Relaxed surfaces of Ca3GaN3 (P63/m)

Miller indices refer to the conventional cell with roughly a = 7.2 Å, c = 5.0 Å. A slab's termination, or an adsorbate's site, needn't be the most stable one. Unless it was free, the lattice is the bulk crystal's, which may come from another functional.

A (0001) slab (18 Ca, 6 Ga and 18 N atoms), relaxed in r2SCAN:
42
Lattice="7.1548 0 0 -3.5774 6.1962 0 0 0 27.6389" pbc="T T F"
Ga 3.577 2.065 7.358
N 2.549 0.462 7.552
N 5.48 1.977 7.552
Ca 0.771 2.121 7.584
N 2.702 3.758 7.552
Ca -2.126 4.468 7.584
Ca 1.355 5.803 7.584
Ca 2.298 0.436 10.035
Ca 5.628 1.772 10.035
N 0.783 2.4 10.031
Ca 2.806 3.988 10.035
Ga 0 4.131 10.014
N -1.891 4.318 10.031
N 1.107 5.675 10.031
N 2.494 0.511 12.56
N 5.466 1.904 12.56
Ga 3.577 2.065 12.573
Ca 0.761 2.171 12.553
N 2.773 3.781 12.56
Ca -2.078 4.451 12.553
Ca 1.316 5.77 12.553
Ca 2.261 0.426 15.086
Ca 5.655 1.745 15.086
N 0.805 2.415 15.078
Ca 2.816 4.025 15.086
Ga 0 4.131 15.066
N -1.888 4.292 15.078
N 1.084 5.686 15.078
N 2.47 0.522 17.608
N 5.468 1.878 17.608
Ga 3.577 2.065 17.624
Ca 0.771 2.208 17.604
N 2.794 3.796 17.608
Ca -2.05 4.424 17.604
Ca 1.279 5.76 17.604
Ca 2.222 0.393 20.055
Ca 5.704 1.728 20.055
N 0.875 2.439 20.087
Ca 2.807 4.075 20.055
N -1.903 4.219 20.087
N 1.028 5.735 20.087
Ga 0 4.131 20.281

A (11-20) slab (18 Ca, 6 Ga and 18 N atoms), relaxed in r2SCAN:
42
Lattice="5.0476 0 0 0 12.3924 0 0 0 25.7521" pbc="T T F"
Ga 3.786 2.103 7.68
N 3.786 3.838 8.04
Ca 1.262 3.96 8.302
N 3.786 0.506 8.465
Ca 1.262 0.249 8.764
Ca 1.262 8.344 8.874
N 3.786 8.155 9.216
Ca 3.786 10.565 9.42
N 1.262 10.546 9.481
Ca 3.786 5.894 9.67
N 1.262 5.605 9.897
N 1.262 2.375 10.262
Ca 3.786 2.026 10.478
Ga 1.262 4.12 11.071
Ga 3.786 8.323 11.104
Ca 1.262 10.281 11.83
N 3.786 10.018 11.921
N 3.786 6.683 12.096
Ca 1.262 6.687 12.317
Ca 1.262 1.698 12.638
N 3.786 1.89 12.801
N 1.262 4.306 12.951
Ca 3.786 4.498 13.114
Ca 3.786 11.902 13.435
N 1.262 11.906 13.656
N 1.262 8.57 13.831
Ca 3.786 8.308 13.922
Ga 1.262 10.266 14.648
Ga 3.786 2.076 14.681
Ca 1.262 4.17 15.274
N 3.786 3.821 15.49
N 3.786 0.592 15.855
Ca 1.262 0.303 16.082
Ca 1.262 8.024 16.333
N 3.786 8.042 16.271
N 1.262 10.433 16.536
Ca 3.786 10.245 16.879
Ca 3.786 5.947 16.988
N 1.262 5.691 17.287
Ca 3.786 2.236 17.45
N 1.262 2.358 17.713
Ga 1.262 4.094 18.072

A (20-21) slab (24 Ca, 8 Ga and 24 N atoms), relaxed in r2SCAN:
56
Lattice="7.1548 0 0 3.5774 11.845 0 0 0 26.559" pbc="T T F"
Ca 8.454 11.21 7.738
N 6.278 10.797 8.225
N 4.958 1.115 9.139
Ca 2.613 1.154 9.222
Ga 6.812 1.371 9.244
N 7.301 3.133 9.171
Ca 1.795 4.464 9.213
Ca 4.295 10.07 9.36
Ga 7.124 9.714 9.489
N 9.026 9.769 9.576
Ca 6.185 6.802 9.741
Ca 5.174 3.361 10.254
N 0.701 0.276 10.498
N 8.267 6.206 10.547
N 2.879 3.169 10.798
N 5.992 8.858 10.751
Ca 9.159 11.679 11.195
N 5.306 5.534 11.519
Ca 8.64 8.403 11.524
Ga 7.169 5.306 11.782
Ca 0.776 2.307 11.938
Ca 2.872 5.35 11.964
Ga 3.603 2.196 12.248
Ca 5.815 11.036 12.212
N 5.483 2.078 12.417
Ca 5.078 7.765 12.711
N 8.25 10.483 13.057
N 7.927 4.455 13.268
N 2.805 7.39 13.291
N 2.482 1.362 13.502
Ca 5.654 4.08 13.848
N 5.249 9.767 14.142
Ca 4.917 0.809 14.347
Ga 7.13 9.65 14.311
Ca 7.86 6.495 14.595
Ca 9.956 9.538 14.621
Ga 3.564 6.539 14.777
Ca 2.092 3.442 15.035
N 5.426 6.312 15.04
Ca 1.573 0.166 15.365
N 4.741 2.987 15.808
N 7.854 8.676 15.761
N 2.465 5.639 16.012
N 10.031 11.569 16.061
Ca 5.558 8.484 16.305
Ca 4.548 5.043 16.818
N 1.706 2.076 16.983
Ga 3.608 2.131 17.07
Ca 6.438 1.775 17.199
Ca 8.938 7.381 17.346
Ga 3.92 10.474 17.315
Ca 8.12 10.691 17.337
N 3.431 8.712 17.388
N 5.774 10.73 17.42
N 4.454 1.048 18.334
Ca 2.278 0.635 18.821

A (12-30) slab (30 Ca, 10 Ga and 30 N atoms), relaxed in r2SCAN:
70
Lattice="5.0476 0 0 0 18.9297 0 0 0 25.9491" pbc="T T F"
Ga 3.786 2.696 7.676
Ca 1.262 15.266 7.845
Ca 3.786 8.873 7.917
N 1.262 9.304 7.921
N 3.786 0.984 8.149
Ca 3.786 12.934 8.195
N 3.786 15.182 8.159
N 3.786 4.358 8.3
N 1.262 12.788 8.344
Ca 1.262 0.661 8.393
Ca 1.262 4.388 8.59
Ga 1.262 10.967 8.816
Ca 3.786 17.455 8.753
N 1.262 17.441 8.853
Ca 1.262 8.349 10.014
Ga 3.786 14.981 10.038
N 3.786 8.268 10.132
N 1.262 2.441 10.26
Ca 3.786 5.923 10.31
Ca 3.786 2.009 10.419
N 1.262 5.675 10.476
N 3.786 13.204 10.709
N 1.262 10.665 10.798
Ca 1.262 13.043 10.824
Ca 3.786 10.798 11.036
Ca 1.262 16.723 11.092
N 3.786 16.47 11.18
Ga 1.262 4.003 11.357
Ga 3.786 8.129 12.051
Ca 1.262 1.379 12.501
N 3.786 1.544 12.702
N 3.786 6.347 12.742
Ca 3.786 14.403 12.774
N 1.262 14.687 12.811
Ca 3.786 18.037 12.931
Ca 1.262 6.302 13.018
N 3.786 9.651 13.138
N 1.262 3.864 13.247
Ca 1.262 9.935 13.175
N 1.262 17.991 13.207
Ca 3.786 4.029 13.448
Ga 1.262 16.21 13.898
Ga 3.786 1.405 14.592
N 1.262 7.868 14.769
Ca 3.786 7.615 14.857
Ca 1.262 13.54 14.913
Ca 3.786 11.296 15.125
N 1.262 11.134 15.24
N 3.786 13.673 15.151
Ca 1.262 3.399 15.53
N 3.786 18.663 15.473
Ca 1.262 18.416 15.639
N 3.786 2.968 15.689
N 1.262 16.07 15.817
Ga 1.262 9.357 15.911
Ca 3.786 15.989 15.935
N 3.786 6.898 17.096
Ga 3.786 13.371 17.133
Ca 1.262 6.883 17.196
Ca 3.786 1.021 17.359
N 1.262 1.05 17.649
Ca 3.786 4.747 17.556
N 3.786 11.55 17.605
N 1.262 4.424 17.8
N 1.262 9.156 17.79
Ca 1.262 11.405 17.755
N 3.786 15.034 18.028
Ca 1.262 15.466 18.032
Ca 3.786 9.072 18.104
Ga 1.262 2.712 18.273

A (30-31) slab (36 Ca, 12 Ga and 36 N atoms), relaxed in r2SCAN with the first 36 atoms held:
84
Lattice="7.1548 0 0 3.5774 16.3613 0 0 0 28.4083" pbc="T T F"
Ga 3.577 1.95 11.815
N 5.466 1.887 11.968
N 2.776 7.273 12.135
Ca 8.465 12.696 12.21
N 7.956 4.417 12.45
Ca 5.845 15.355 12.376
N 5.266 9.802 12.617
Ga 7.155 9.74 12.77
Ca 2.813 9.697 12.874
Ca 5.652 4.167 13.062
N 8.243 14.999 13.245
N 2.489 1.362 13.252
Ca 5.08 12.195 13.434
Ca 7.919 6.664 13.623
Ga 3.577 6.622 13.726
N 5.466 6.559 13.88
N 2.776 11.944 14.047
Ca 4.888 1.006 14.121
Ca 2.267 3.665 14.287
N 7.956 9.089 14.361
N 5.266 14.474 14.529
Ga 7.155 14.411 14.682
Ca 9.968 14.369 14.785
Ca 5.652 8.838 14.974
N 4.665 3.31 15.156
N 2.489 6.034 15.164
Ca 1.503 0.505 15.346
Ca 7.919 11.335 15.535
Ga 3.577 11.293 15.638
N 5.466 11.23 15.791
N 6.354 0.254 15.959
Ca 4.888 5.678 16.033
Ca 2.267 8.337 16.199
N 7.956 13.76 16.273
N 1.688 2.784 16.44
Ga 3.577 2.722 16.594
Ca 8.411 14.786 7.935
Ca 1.652 3.876 8.51
N 6.237 14.419 8.504
N 7.341 2.359 8.7
N 4.919 0.391 8.97
Ca 2.561 0.538 9.064
Ga 6.768 0.676 9.055
N 8.358 5.881 9.615
Ca 5.183 2.935 9.667
Ca 4.256 13.964 9.755
Ga 7.108 13.604 9.922
N 8.997 13.661 10.051
N 2.866 2.737 10.241
Ca 8.866 7.979 10.25
Ca 6.059 10.826 10.546
N 4.254 16.149 10.487
N 5.248 5.191 10.845
Ga 7.124 5.179 10.831
Ca 2.839 5.012 11.107
N 8.151 10.073 11.236
Ca 9.136 15.88 11.214
N 6.03 12.944 11.362
Ca 0.74 2.095 11.522
Ca 5.124 7.388 11.655
Ca 5.608 13.645 16.753
Ca 6.414 2.577 16.886
N 4.702 8.089 17.046
Ca 1.596 5.153 17.195
N 2.581 10.96 17.172
Ca 7.893 16.021 17.301
N 5.484 15.842 17.563
Ga 3.608 15.854 17.578
N 6.478 4.884 17.922
Ca 4.673 10.206 17.863
N 4.289 1.935 18.168
Ca 9.021 13.054 18.158
N 1.735 7.372 18.357
Ga 3.624 7.429 18.486
Ca 1.972 1.737 18.741
Ca 6.477 7.069 18.653
N 9.528 15.152 18.793
Ca 4.594 4.133 19.344
Ga 7.542 3.995 19.353
N 2.235 4.281 19.438
N 6.968 2.312 19.709
Ca 5.503 0.796 19.898
N 4.495 6.613 19.904
Ca 2.322 6.247 20.473

A (10-12) slab (30 Ca, 10 Ga and 30 N atoms), relaxed in r2SCAN:
70
Lattice="7.1548 0 0 0 13.3809 0 0 0 27.0285" pbc="T T F"
Ca 2.572 13.03 7.661
N 4.621 12.201 8.049
Ga 3.612 10.667 8.366
N 1.716 10.921 8.443
Ca 4.946 4.461 8.52
Ca 6.444 10.857 8.531
N 2.796 3.862 8.764
Ga 3.607 2.247 9.167
N 4.454 9.21 9.178
N 5.515 2.316 9.316
Ca 0.794 2.61 9.279
Ca 2.129 8.676 9.494
N 2.45 0.839 9.695
Ca 5.069 0.047 10.029
Ca 5.853 7.636 10.029
N 0.978 6.778 10.299
N 5.212 5.439 10.654
Ca 1.59 12.165 10.659
Ca 2.725 5.182 10.751
Ga 7.109 5.273 10.762
N 6.432 11.607 10.902
N 0.753 3.68 11.437
Ca 4.382 10.185 11.505
Ga 0.049 10.021 11.585
Ca 5.604 3.047 11.685
N 1.937 9.837 11.665
Ca 2.284 1.814 12.161
N 6.066 8.624 12.188
N 4.678 0.973 12.521
Ca 1.306 7.703 12.562
Ca 5.026 6.495 13.022
Ga 3.616 12.909 13.115
N 1.723 13.04 13.059
Ca 6.426 12.814 13.155
N 2.739 5.864 13.269
N 4.416 11.325 13.76
Ga 3.539 4.28 13.913
Ca 0.729 4.375 13.873
N 5.432 4.149 13.97
Ca 2.129 10.694 14.007
N 2.477 2.835 14.507
Ca 5.849 9.486 14.467
N 1.089 8.565 14.841
Ca 4.871 1.994 14.868
Ca 1.551 0.761 15.344
Ga 7.106 7.168 15.444
N 5.218 7.352 15.363
Ca 2.773 7.004 15.524
N 6.402 0.128 15.592
N 0.722 5.582 16.127
Ga 0.045 11.916 16.266
Ca 4.43 12.007 16.278
Ca 5.564 5.024 16.37
N 1.943 11.75 16.375
N 6.176 10.411 16.729
Ca 2.086 3.761 17
Ca 1.302 9.553 16.999
N 4.705 2.969 17.334
Ca 5.025 8.513 17.535
Ca 6.361 1.198 17.749
N 1.639 1.492 17.712
Ga 3.548 1.561 17.862
N 2.701 7.979 17.85
N 4.359 13.327 18.265
Ca 0.711 6.332 18.498
Ca 2.208 12.728 18.509
N 5.439 6.268 18.586
Ga 3.542 6.522 18.663
N 2.534 4.988 18.979
Ca 4.582 4.159 19.368

A (21-30) slab (30 Ca, 10 Ga and 30 N atoms), relaxed in r2SCAN:
70
Lattice="5.0476 0 0 0 18.9297 0 0 0 27.5104" pbc="T T F"
Ga 3.786 1.356 7.683
N 3.786 3.129 7.728
Ca 1.262 7.035 7.758
Ca 1.262 3.233 7.978
N 3.786 7.345 7.989
N 3.786 18.852 8.729
Ca 3.786 5.341 9.093
Ca 1.262 18.638 9.053
N 1.262 5.214 9.181
Ga 3.786 8.159 9.685
Ca 1.262 14.446 10.052
Ca 3.786 16.75 10.116
N 1.262 2.134 10.157
N 1.262 16.761 10.177
N 3.786 9.913 10.327
Ca 1.262 10.17 10.309
N 3.786 14.384 10.388
Ca 3.786 1.757 10.472
Ga 1.262 3.981 10.66
N 3.786 6.772 11.139
Ca 3.786 12.237 11.258
Ca 1.262 6.752 11.414
N 1.262 12.116 11.548
Ga 3.786 14.91 12.207
N 1.262 4.566 12.437
Ca 3.786 8.742 12.499
N 1.262 8.995 12.503
Ca 1.262 16.98 12.535
Ca 3.786 4.76 12.631
Ca 1.262 1.945 12.653
N 3.786 2.153 12.736
N 3.786 16.737 12.669
Ga 1.262 10.854 12.954
N 3.786 13.523 13.518
Ca 1.262 13.587 13.707
Ca 3.786 18.864 13.804
N 1.262 -0.002 13.992
Ga 3.786 2.667 14.556
N 1.262 11.369 14.775
N 1.262 15.714 14.841
Ca 1.262 8.761 14.879
Ca 3.786 11.576 14.858
N 3.786 4.526 15.007
Ca 1.262 4.779 15.012
Ca 3.786 15.471 14.975
N 3.786 8.955 15.074
Ga 1.262 17.54 15.303
N 3.786 1.405 15.962
Ca 3.786 6.77 16.097
Ca 1.262 1.284 16.253
N 1.262 6.749 16.371
Ga 3.786 9.541 16.851
Ca 1.262 11.764 17.038
N 1.262 18.066 17.122
Ca 3.786 3.351 17.201
N 1.262 3.608 17.184
N 3.786 15.69 17.334
N 3.786 11.387 17.353
Ca 1.262 15.701 17.395
Ca 3.786 18.005 17.458
Ga 1.262 5.362 17.825
N 3.786 8.307 18.33
Ca 1.262 8.18 18.417
Ca 3.786 13.813 18.457
N 1.262 13.599 18.781
N 1.262 6.176 19.521
Ca 3.786 10.288 19.533
Ca 3.786 6.487 19.752
N 1.262 10.392 19.782
Ga 1.262 12.165 19.827
